Relaxed structures from a DFT study of these cases:
- HfI4 adsorbed on amorphous MoO3 with 4.1 OH per nm² (a model of molybdenum's native oxide)
- the reaction HfI4 → HfI3* + I* on amorphous MoO3 with 4.1 OH per nm² (a model of molybdenum's native oxide)
- the reaction O-H* + HfI4 → O-HfI3* + HI on amorphous MoO3 with 4.1 OH per nm² (a model of molybdenum's native oxide)

They can include metastable forms and reference structures, such as a clean host or a free molecule. Learned potentials proposed many of the starting structures, and made any amorphous part.

A slab (H6HfI4Mo24O75), relaxed in r2SCAN+rVV10 with the first 43 atoms held:
110
Lattice="13 0 0 -6.5 11.2583 0 0 0 32.5" pbc="T T F"
O -2.15 4.494 6
O -0.95 9.185 7.228
O 8.567 1.091 7.396
Mo -2.117 4.834 7.626
O -1.539 6.527 7.747
O 6.435 5.624 7.984
O 9.152 5.327 8.115
O -0.499 4.086 8.322
O 10.257 3.019 8.43
O 5.812 8.746 8.506
O 2.169 2.164 8.592
O 3.189 4.625 8.637
Mo -1.074 8.255 8.609
O 0.763 7.199 8.722
Mo 8.962 1.84 8.828
O 2.924 8.847 8.979
O 7.749 3.328 9.081
Mo 7.602 5.463 9.164
O -2.623 8.65 9.317
O 4.824 2.537 9.488
Mo 2.947 3.269 9.6
O 0.022 9.267 9.84
O 9.829 0.616 9.915
O -0.38 1.605 9.936
O 7.693 7.056 9.885
Mo 1.635 8.255 9.87
Mo -0.29 3.282 9.985
O -5.095 9.765 10.029
O 7.378 1.193 10.089
Mo 6.277 8.704 10.109
O -2.503 11.09 10.23
Mo 6.331 2.698 10.397
O 1.331 3.843 10.587
O 6.424 4.612 10.554
O -1.199 6.78 10.633
O 5.244 7.024 10.683
O 5.21 9.742 10.908
Mo -3.538 9.984 10.949
O 9.081 5.018 10.977
O -1.529 3.874 11.064
O 2.178 7.141 11.236
O 3.85 4.557 11.278
O 2.118 9.838 11.312
O 3.026 2.056 11.459
Mo 9.034 0.252 11.627
O 9.111 2.445 11.699
Mo 4.929 5.743 11.881
O -2.681 8.599 11.965
O 5.978 2.447 12.054
Mo 9.682 4.044 12.269
Mo -1.5 7.232 12.266
O -4.091 10.889 12.347
O 7.214 8.24 12.39
O 10.349 0.19 12.659
O 7.579 0.534 12.847
O 0.189 7.702 12.787
O -2.13 5.737 12.919
O 0.823 2.014 13.003
O 6.119 5.159 13.108
O 3.861 6.663 13.078
Mo 1.941 6.891 13.145
Mo 2.787 1.693 13.151
O 1.441 5.327 13.421
O 11.146 3.113 13.501
O 4.553 0.776 13.587
O 8.62 4.388 13.602
O 3.273 3.117 13.891
Mo 6.307 1.18 13.994
Mo 7.076 8.359 14.115
Mo -0.499 2.265 14.231
O -1.942 7.971 14.413
O 5.557 9.283 14.511
O 6.628 2.816 14.638
O 2.012 7.769 14.749
O -4.564 9.174 14.8
H -2.253 10.694 14.766
O 2.11 0.745 14.876
O 11.923 0.683 14.895
Mo 6.782 4.767 14.931
O 7.114 6.74 14.873
H 2.193 8.72 14.941
O 2.956 10.24 15.136
O 6.567 0.175 15.311
O 0.13 3.234 15.467
O -2.43 10.377 15.674
Mo 4.537 10.407 15.718
H -0.796 4.793 15.84
O 5.361 4.864 15.782
O -1.551 5.39 16.005
Mo -2.371 8.39 16.039
O 8.109 4.636 16.228
Mo -4.249 11.131 16.45
O 10.354 2.937 16.528
O -3.504 6.902 16.563
Mo 9.94 4.59 16.799
H 8.618 7.101 16.948
O -0.97 8.226 16.918
O -5.947 10.776 16.97
H 10.845 1.4 17.078
O 4.701 9.355 17.117
O 10.927 0.429 17.251
O -3.621 9.425 17.383
O 2.784 1.039 17.512
H -4.284 8.962 17.955
O 9.97 4.785 18.464
Hf 5.693 10.575 18.61
I 6.833 7.77 18.732
I -0.318 2.09 19.342
I 3.667 10.017 20.336
I -5.214 10.778 20.546

A slab (H6HfI4Mo24O75), relaxed in r2SCAN+rVV10 with the first 43 atoms held:
110
Lattice="13 0 0 -6.5 11.2583 0 0 0 32.5" pbc="T T F"
O -2.15 4.494 6
O -0.95 9.185 7.228
O 8.567 1.091 7.396
Mo -2.117 4.834 7.626
O -1.539 6.527 7.747
O 6.435 5.624 7.984
O 9.152 5.327 8.115
O -0.499 4.086 8.322
O 10.257 3.019 8.43
O 5.812 8.746 8.506
O 2.169 2.164 8.592
O 3.189 4.625 8.637
Mo -1.074 8.255 8.609
O 0.763 7.199 8.722
Mo 8.962 1.84 8.828
O 2.924 8.847 8.979
O 7.749 3.328 9.081
Mo 7.602 5.463 9.164
O -2.623 8.65 9.317
O 4.824 2.537 9.488
Mo 2.947 3.269 9.6
O 0.022 9.267 9.84
O 9.829 0.616 9.915
O -0.38 1.605 9.936
O 7.693 7.056 9.885
Mo 1.635 8.255 9.87
Mo -0.29 3.282 9.985
O -5.095 9.765 10.029
O 7.378 1.193 10.089
Mo 6.277 8.704 10.109
O -2.503 11.09 10.23
Mo 6.331 2.698 10.397
O 1.331 3.843 10.587
O 6.424 4.612 10.554
O -1.199 6.78 10.633
O 5.244 7.024 10.683
O 5.21 9.742 10.908
Mo -3.538 9.984 10.949
O 9.081 5.018 10.977
O -1.529 3.874 11.064
O 2.178 7.141 11.236
O 3.85 4.557 11.278
O 2.118 9.838 11.312
O 3.049 2.055 11.451
Mo 9.018 0.254 11.622
O 9.066 2.453 11.705
Mo 4.91 5.758 11.887
O -2.702 8.596 11.982
O 5.966 2.443 12.053
Mo 9.672 4.04 12.279
Mo -1.508 7.226 12.259
O 7.151 8.292 12.386
O -4.083 10.895 12.356
O 10.324 0.205 12.657
O 7.535 0.516 12.849
O 0.155 7.73 12.779
O -2.127 5.733 12.926
O 0.857 2.001 13.017
Mo 2.763 1.685 13.126
O 6.121 5.102 13.078
O 3.914 6.663 13.079
Mo 1.948 7.034 13.212
O 11.106 3.094 13.474
O 4.565 0.731 13.594
O 8.624 4.407 13.625
O 1.467 5.533 13.797
O 3.311 3.075 13.892
Mo 6.286 1.178 13.989
Mo 7.043 8.385 14.118
Mo -0.527 2.257 14.229
O -1.916 7.928 14.461
O 2.172 8.122 14.518
O 6.593 2.862 14.613
O 5.611 9.267 14.607
O 7.081 6.724 14.815
O 2.163 0.734 14.924
O 11.933 0.73 14.9
Mo 6.744 4.763 14.904
O -4.565 9.195 14.856
H -2.209 10.658 14.869
H 2.764 9.472 15.03
O 6.577 0.234 15.34
O 3.224 10.324 15.299
O 0.062 3.237 15.485
O 5.31 4.924 15.729
O -2.452 10.317 15.752
H -0.827 4.7 15.861
O -1.579 5.308 16.043
Mo -2.409 8.331 16.062
O 7.988 4.643 16.237
Mo 4.776 10.441 16.232
Mo -4.431 10.898 16.322
O 10.176 2.886 16.465
O -3.561 6.792 16.489
O -6.157 10.663 16.567
Mo 9.877 4.551 16.77
H 8.608 7.065 16.9
O -1.072 8.166 17.036
H 10.633 1.43 17.104
O 4.787 9.082 17.199
O -3.86 9.2 17.346
O 10.855 0.505 17.409
O 2.516 0.635 17.675
I 5.227 2.455 18.013
H -3.599 9.4 18.286
O 9.911 4.712 18.437
I 0.681 2.878 19.111
Hf 3.079 1.665 19.473
I -3.253 10.335 20.449
I 3.756 2.833 21.813

A slab (H6HfI4Mo24O75), relaxed in r2SCAN+rVV10 with the first 43 atoms held:
110
Lattice="13 0 0 -6.5 11.2583 0 0 0 32.5" pbc="T T F"
O -2.15 4.494 6
O -0.95 9.185 7.228
O 8.567 1.091 7.396
Mo -2.117 4.834 7.626
O -1.539 6.527 7.747
O 6.435 5.624 7.984
O 9.152 5.327 8.115
O -0.499 4.086 8.322
O 10.257 3.019 8.43
O 5.812 8.746 8.506
O 2.169 2.164 8.592
O 3.189 4.625 8.637
Mo -1.074 8.255 8.609
O 0.763 7.199 8.722
Mo 8.962 1.84 8.828
O 2.924 8.847 8.979
O 7.749 3.328 9.081
Mo 7.602 5.463 9.164
O -2.623 8.65 9.317
O 4.824 2.537 9.488
Mo 2.947 3.269 9.6
O 0.022 9.267 9.84
O 9.829 0.616 9.915
O -0.38 1.605 9.936
O 7.693 7.056 9.885
Mo 1.635 8.255 9.87
Mo -0.29 3.282 9.985
O -5.095 9.765 10.029
O 7.378 1.193 10.089
Mo 6.277 8.704 10.109
O -2.503 11.09 10.23
Mo 6.331 2.698 10.397
O 1.331 3.843 10.587
O 6.424 4.612 10.554
O -1.199 6.78 10.633
O 5.244 7.024 10.683
O 5.21 9.742 10.908
Mo -3.538 9.984 10.949
O 9.081 5.018 10.977
O -1.529 3.874 11.064
O 2.178 7.141 11.236
O 3.85 4.557 11.278
O 2.118 9.838 11.312
O 3.044 2.054 11.445
Mo 9.027 0.252 11.626
O 9.076 2.479 11.743
Mo 4.88 5.784 11.89
O 5.962 2.39 12.047
O -2.726 8.578 11.963
Mo 9.741 4.059 12.264
Mo -1.498 7.257 12.255
O -4.083 10.893 12.347
O 7.134 8.29 12.359
O 10.338 0.216 12.657
O 0.169 7.794 12.733
O 7.559 0.496 12.865
O -2.134 5.769 12.933
O 0.833 1.973 12.967
Mo 2.758 1.699 13.132
O 6.126 5.161 13.078
O 3.888 6.669 13.098
Mo 1.938 7.098 13.221
O 11.123 3.123 13.491
O 4.525 0.763 13.63
O 8.682 4.423 13.728
Mo 6.283 1.196 13.944
O 3.257 3.121 13.874
O 1.421 5.632 13.864
Mo 7.095 8.397 14.096
Mo -0.49 2.258 14.226
O -1.834 8.087 14.394
O 6.659 2.824 14.52
O 2.185 8.233 14.48
Mo 7.017 4.76 14.689
O -4.48 9.189 14.738
O 5.669 9.256 14.683
O 7.269 6.734 14.832
O 2.129 0.766 14.911
H -2.24 10.778 14.931
O 11.99 0.758 14.953
H 2.848 9.559 15.042
O 6.574 0.306 15.421
O 0.196 3.248 15.424
O 3.318 10.381 15.365
H -0.638 4.784 15.651
O -1.406 5.379 15.803
O -2.447 10.409 15.815
H 8.625 6.829 15.894
Mo -2.398 8.397 15.995
O 5.837 4.781 16.057
O -3.477 6.811 16.296
Mo 4.884 10.41 16.308
Mo -4.388 11.027 16.4
O 8.262 4.48 16.478
O -6.111 10.6 16.643
O 10.591 2.969 16.662
Mo 10.188 4.638 16.782
O -1.093 8.152 17
H 10.892 1.447 17.188
O 4.765 9.056 17.278
O -3.794 9.267 17.334
I 7.345 1.222 17.435
O 10.979 0.497 17.484
O 2.451 0.847 17.63
Hf 6.676 4.34 17.814
H -4.463 8.702 17.751
O -2.614 5.035 18.403
I 4.307 3.553 18.875
I 7 6.749 18.995
I 8.285 2.631 19.671

A slab (H6HfI4Mo24O75), relaxed in r2SCAN+rVV10 with the first 43 atoms held:
110
Lattice="13 0 0 -6.5 11.2583 0 0 0 32.5" pbc="T T F"
O -2.15 4.494 6
O -0.95 9.185 7.228
O 8.567 1.091 7.396
Mo -2.117 4.834 7.626
O -1.539 6.527 7.747
O 6.435 5.624 7.984
O 9.152 5.327 8.115
O -0.499 4.086 8.322
O 10.257 3.019 8.43
O 5.812 8.746 8.506
O 2.169 2.164 8.592
O 3.189 4.625 8.637
Mo -1.074 8.255 8.609
O 0.763 7.199 8.722
Mo 8.962 1.84 8.828
O 2.924 8.847 8.979
O 7.749 3.328 9.081
Mo 7.602 5.463 9.164
O -2.623 8.65 9.317
O 4.824 2.537 9.488
Mo 2.947 3.269 9.6
O 0.022 9.267 9.84
O 9.829 0.616 9.915
O -0.38 1.605 9.936
O 7.693 7.056 9.885
Mo 1.635 8.255 9.87
Mo -0.29 3.282 9.985
O -5.095 9.765 10.029
O 7.378 1.193 10.089
Mo 6.277 8.704 10.109
O -2.503 11.09 10.23
Mo 6.331 2.698 10.397
O 1.331 3.843 10.587
O 6.424 4.612 10.554
O -1.199 6.78 10.633
O 5.244 7.024 10.683
O 5.21 9.742 10.908
Mo -3.538 9.984 10.949
O 9.081 5.018 10.977
O -1.529 3.874 11.064
O 2.178 7.141 11.236
O 3.85 4.557 11.278
O 2.118 9.838 11.312
O 3.045 2.051 11.447
Mo 9.031 0.249 11.626
O 9.087 2.447 11.707
Mo 4.908 5.761 11.894
O -2.728 8.576 11.969
O 5.972 2.443 12.054
Mo 9.679 4.041 12.275
Mo -1.512 7.231 12.258
O 7.052 8.307 12.431
O -4.078 10.898 12.351
O 10.317 0.185 12.688
O 7.542 0.512 12.838
O 0.151 7.766 12.754
O -2.116 5.731 12.932
O 0.858 2.034 13.008
Mo 2.772 1.697 13.131
O 6.094 5.089 13.107
O 3.919 6.69 13.071
Mo 1.976 7.19 13.204
O 11.118 3.082 13.492
O 4.57 0.745 13.602
O 8.625 4.4 13.615
O 3.322 3.101 13.871
Mo 6.3 1.178 13.984
O 1.522 5.802 14.04
Mo -0.497 2.277 14.242
Mo 7.032 8.38 14.17
O 2.274 8.482 14.285
O -1.911 7.981 14.427
O 6.613 2.849 14.618
O 7.08 6.696 14.844
O -4.524 9.132 14.791
O 5.644 9.272 14.807
O 12.009 0.737 14.946
O 2.165 0.753 14.889
Mo 6.758 4.762 14.927
H -2.24 10.716 14.854
H 2.917 9.618 15.027
O 6.592 0.231 15.334
O 0.101 3.283 15.474
O 3.368 10.359 15.55
H -0.783 4.755 15.839
O 5.349 4.862 15.804
O -2.439 10.376 15.751
O -1.538 5.359 16.025
Mo -2.417 8.375 16.029
O 8.047 4.634 16.222
O -3.545 6.832 16.449
Mo 4.96 10.558 16.364
Mo -4.321 11.066 16.414
O 10.257 2.934 16.499
H 8.538 7.009 16.737
O -6.06 10.684 16.689
Mo 9.927 4.606 16.769
O -1.066 8.171 16.977
H 10.724 1.599 17.138
O 11.032 0.682 17.442
I 2.478 6.921 17.402
O -3.74 9.344 17.371
O 4.86 9.27 17.543
O 2.559 0.933 17.584
H -4.419 8.874 17.901
O 9.958 4.803 18.43
I 7.008 7.169 18.815
Hf 4.302 7.926 19.095
I 3.522 10.173 20.361
I 4.012 6.174 21.141

A slab (H6HfI4Mo24O75), relaxed in r2SCAN+rVV10 with the first 43 atoms held:
110
Lattice="13 0 0 -6.5 11.2583 0 0 0 32.5" pbc="T T F"
O -2.15 4.494 6
O -0.95 9.185 7.228
O 8.567 1.091 7.396
Mo -2.117 4.834 7.626
O -1.539 6.527 7.747
O 6.435 5.624 7.984
O 9.152 5.327 8.115
O -0.499 4.086 8.322
O 10.257 3.019 8.43
O 5.812 8.746 8.506
O 2.169 2.164 8.592
O 3.189 4.625 8.637
Mo -1.074 8.255 8.609
O 0.763 7.199 8.722
Mo 8.962 1.84 8.828
O 2.924 8.847 8.979
O 7.749 3.328 9.081
Mo 7.602 5.463 9.164
O -2.623 8.65 9.317
O 4.824 2.537 9.488
Mo 2.947 3.269 9.6
O 0.022 9.267 9.84
O 9.829 0.616 9.915
O -0.38 1.605 9.936
O 7.693 7.056 9.885
Mo 1.635 8.255 9.87
Mo -0.29 3.282 9.985
O -5.095 9.765 10.029
O 7.378 1.193 10.089
Mo 6.277 8.704 10.109
O -2.503 11.09 10.23
Mo 6.331 2.698 10.397
O 1.331 3.843 10.587
O 6.424 4.612 10.554
O -1.199 6.78 10.633
O 5.244 7.024 10.683
O 5.21 9.742 10.908
Mo -3.538 9.984 10.949
O 9.081 5.018 10.977
O -1.529 3.874 11.064
O 2.178 7.141 11.236
O 3.85 4.557 11.278
O 2.118 9.838 11.312
O 3.038 2.056 11.451
Mo 9.018 0.253 11.623
O 9.09 2.449 11.698
Mo 4.943 5.736 11.868
O -2.658 8.61 11.96
O 5.978 2.456 12.054
Mo 9.694 4.032 12.261
Mo -1.482 7.247 12.262
O 7.233 8.225 12.409
O -4.082 10.886 12.352
O 10.33 0.197 12.659
O 7.57 0.527 12.848
O 0.177 7.727 12.794
O -2.079 5.718 12.934
O 0.849 2 13.007
Mo 2.797 1.704 13.145
O 6.191 5.252 13.1
O 3.853 6.636 13.079
Mo 1.959 6.873 13.143
O 1.42 5.316 13.382
O 11.16 3.089 13.489
O 4.559 0.777 13.587
O 8.69 4.394 13.644
O 3.286 3.128 13.887
Mo 6.309 1.18 14.005
Mo 7.032 8.34 14.128
Mo -0.504 2.187 14.224
O -2.03 7.953 14.407
O 5.442 9.154 14.448
O 6.64 2.817 14.629
H -1.836 5.352 14.58
H -2.264 10.659 14.729
O 11.96 0.539 14.794
O 1.985 7.747 14.756
O 2.139 0.769 14.908
Mo 6.731 4.778 14.906
O -4.701 9.245 14.881
O 7.196 6.741 14.983
H 2.133 8.699 14.953
O 2.908 10.237 15.197
O 6.562 0.176 15.327
O 0.113 3.039 15.529
O -1.795 5.261 15.559
O -2.433 10.349 15.641
O 5.278 4.866 15.694
Mo 4.523 10.366 15.662
Mo -2.433 8.365 16.049
O 10.199 2.765 16.31
O 8.074 4.618 16.284
H 8.479 6.979 16.254
Mo -4.16 11.204 16.492
Mo 9.896 4.439 16.567
O -3.602 6.96 16.592
O -1.05 8.081 16.93
H 10.832 1.333 17.045
O 4.929 9.248 17.078
O 11.012 0.378 17.226
O -5.817 10.935 17.178
O -3.565 9.489 17.42
O 3.008 1.11 17.482
H -4.176 9.055 18.06
O -2.705 4.685 18.219
Hf 5.662 10.401 18.525
I -1.045 3.168 19.329
I 7.221 8.391 19.679
I 0.653 1.217 20.225
I 3.647 10.398 20.371

A slab (H6Mo24O75), relaxed in r2SCAN+rVV10 with the first 43 atoms held:
105
Lattice="13 0 0 -6.5 11.2583 0 0 0 32.5" pbc="T T F"
O -2.15 4.494 6
O -0.95 9.185 7.228
O 8.567 1.091 7.396
Mo -2.117 4.834 7.626
O -1.539 6.527 7.747
O 6.435 5.624 7.984
O 9.152 5.327 8.115
O -0.499 4.086 8.322
O 10.257 3.019 8.43
O 5.812 8.746 8.506
O 2.169 2.164 8.592
O 3.189 4.625 8.637
Mo -1.074 8.255 8.609
O 0.763 7.199 8.722
Mo 8.962 1.84 8.828
O 2.924 8.847 8.979
O 7.749 3.328 9.081
Mo 7.602 5.463 9.164
O -2.623 8.65 9.317
O 4.824 2.537 9.488
Mo 2.947 3.269 9.6
O 0.022 9.267 9.84
O 9.829 0.616 9.915
O -0.38 1.605 9.936
O 7.693 7.056 9.885
Mo 1.635 8.255 9.87
Mo -0.29 3.282 9.985
O -5.095 9.765 10.029
O 7.378 1.193 10.089
Mo 6.277 8.704 10.109
O -2.503 11.09 10.23
Mo 6.331 2.698 10.397
O 1.331 3.843 10.587
O 6.424 4.612 10.554
O -1.199 6.78 10.633
O 5.244 7.024 10.683
O 5.21 9.742 10.908
Mo -3.538 9.984 10.949
O 9.081 5.018 10.977
O -1.529 3.874 11.064
O 2.178 7.141 11.236
O 3.85 4.557 11.278
O 2.118 9.838 11.312
O 3.045 2.05 11.441
Mo 9.032 0.239 11.618
O 9.115 2.44 11.719
Mo 4.894 5.766 11.884
O -2.691 8.589 11.964
O 5.999 2.471 12.063
Mo 9.676 4.049 12.281
Mo -1.512 7.221 12.262
O -4.073 10.904 12.341
O 7.144 8.283 12.355
O 10.323 0.158 12.715
O 7.56 0.525 12.811
O 0.174 7.66 12.804
O 0.875 2.183 12.936
O -2.15 5.731 12.923
O 6.14 5.162 13.075
O 3.844 6.601 13.088
Mo 2.795 1.734 13.157
Mo 1.841 6.707 13.176
O 1.322 5.116 13.276
O 11.142 3.113 13.52
O 4.631 0.763 13.57
O 8.619 4.4 13.624
O 3.409 3.141 13.839
Mo 6.331 1.208 13.981
Mo 6.963 8.467 14.072
Mo -0.435 2.327 14.197
O -1.932 7.986 14.39
O 5.487 9.394 14.424
O 2.77 9.624 14.409
O 6.575 2.902 14.637
O 12.073 0.705 14.793
O 2.149 0.849 14.786
O 1.934 7.302 14.789
H 2.436 8.744 14.784
O -4.63 9.217 14.754
H -2.23 10.693 14.759
Mo 6.685 4.803 14.903
O 7.013 6.814 14.852
Mo 4.033 10.734 15.113
O 9.484 0.976 15.229
O 6.612 0.259 15.329
O 0.09 3.267 15.51
O 5.241 4.949 15.71
O -2.419 10.371 15.663
H 9.639 1.756 15.847
H -0.877 4.686 15.923
H 8.449 6.972 15.938
Mo -2.453 8.418 15.981
O -1.607 5.331 16.057
O 7.919 4.763 16.236
O -3.664 6.91 16.352
Mo -4.29 11.208 16.431
O 9.977 3.039 16.657
O 4.191 10.275 16.697
Mo 9.807 4.738 16.831
O -5.907 10.905 16.843
O -1.154 8.118 16.974
O -3.721 9.423 17.342
O 2.76 1.095 17.526
H -4.392 8.962 17.855
O 9.854 5.025 18.481

A slab (H6HfI4Mo24O75), relaxed in r2SCAN+rVV10 with the first 43 atoms held:
110
Lattice="13 0 0 -6.5 11.2583 0 0 0 32.5" pbc="T T F"
O -2.151 4.494 6
O -0.95 9.185 7.229
O 8.567 1.091 7.396
Mo -2.117 4.834 7.626
O -1.539 6.527 7.747
O 6.435 5.624 7.984
O 9.152 5.327 8.115
O -0.499 4.087 8.322
O 10.257 3.019 8.43
O 5.813 8.746 8.506
O 2.169 2.164 8.592
O 3.189 4.625 8.637
Mo -1.074 8.255 8.609
O 0.763 7.199 8.722
Mo 8.963 1.84 8.828
O 2.924 8.847 8.979
O 7.749 3.328 9.081
Mo 7.602 5.463 9.164
O -2.623 8.65 9.317
O 4.824 2.537 9.488
Mo 2.947 3.269 9.6
O 0.022 9.267 9.84
O 9.829 0.616 9.915
O -0.38 1.605 9.937
O 7.693 7.056 9.885
Mo 1.635 8.255 9.87
Mo -0.291 3.282 9.985
O -5.095 9.765 10.029
O 7.378 1.193 10.089
Mo 6.277 8.704 10.109
O -2.503 11.09 10.23
Mo 6.331 2.698 10.397
O 1.331 3.843 10.587
O 6.424 4.612 10.554
O -1.199 6.78 10.633
O 5.244 7.024 10.683
O 5.21 9.742 10.908
Mo -3.538 9.984 10.949
O 9.081 5.018 10.977
O -1.529 3.874 11.064
O 2.178 7.141 11.236
O 3.85 4.557 11.278
O 2.118 9.838 11.312
O 3.033 2.053 11.457
Mo 9.029 0.249 11.623
O 9.083 2.45 11.702
Mo 4.906 5.762 11.885
O -2.726 8.577 11.96
O 5.973 2.447 12.056
Mo 9.677 4.04 12.274
Mo -1.509 7.236 12.26
O -4.084 10.899 12.35
O 7.102 8.248 12.357
O 10.33 0.196 12.663
O 7.541 0.512 12.843
O 0.164 7.743 12.758
O -2.132 5.746 12.938
O 0.848 2.047 13.022
Mo 2.747 1.69 13.14
O 6.11 5.107 13.108
O 3.918 6.669 13.071
Mo 1.945 7.073 13.215
O 11.087 3.094 13.523
O 4.571 0.726 13.6
O 8.608 4.398 13.604
O 3.336 3.074 13.888
O 1.481 5.588 13.852
Mo 6.29 1.166 13.983
Mo 7.055 8.371 14.092
Mo -0.521 2.274 14.257
O -1.863 8.048 14.393
O 2.206 8.197 14.479
O 6.591 2.851 14.623
O 5.653 9.279 14.636
O -4.511 9.133 14.723
O 2.143 0.743 14.892
Mo 6.748 4.748 14.891
O 7.13 6.709 14.856
H -2.255 10.745 14.887
O 11.961 0.763 14.951
H 2.847 9.542 15.055
O 6.585 0.23 15.339
O 3.32 10.369 15.356
O 0.043 3.266 15.527
O 5.357 4.9 15.784
O -2.461 10.388 15.776
H -0.841 4.59 15.898
H 8.505 6.913 16.032
Mo -2.427 8.386 15.993
O -1.574 5.248 16.051
O 8.074 4.621 16.192
O -3.555 6.829 16.288
Mo 4.875 10.398 16.309
Mo -4.388 11.027 16.408
O -6.118 10.616 16.621
Mo 9.872 4.647 16.834
O 10.192 2.977 16.861
O -1.127 8.096 16.988
O 4.797 9.004 17.218
H 10.729 1.367 17.318
O -3.791 9.291 17.327
O 10.951 0.431 17.531
O 2.443 0.877 17.609
H -4.416 8.754 17.859
O 9.812 5.142 18.495
I 7.116 7 18.968
Hf 9.118 5.727 20.456
I -1.578 7.094 20.645
I 9.192 3.04 20.845
I 8 6.372 22.829
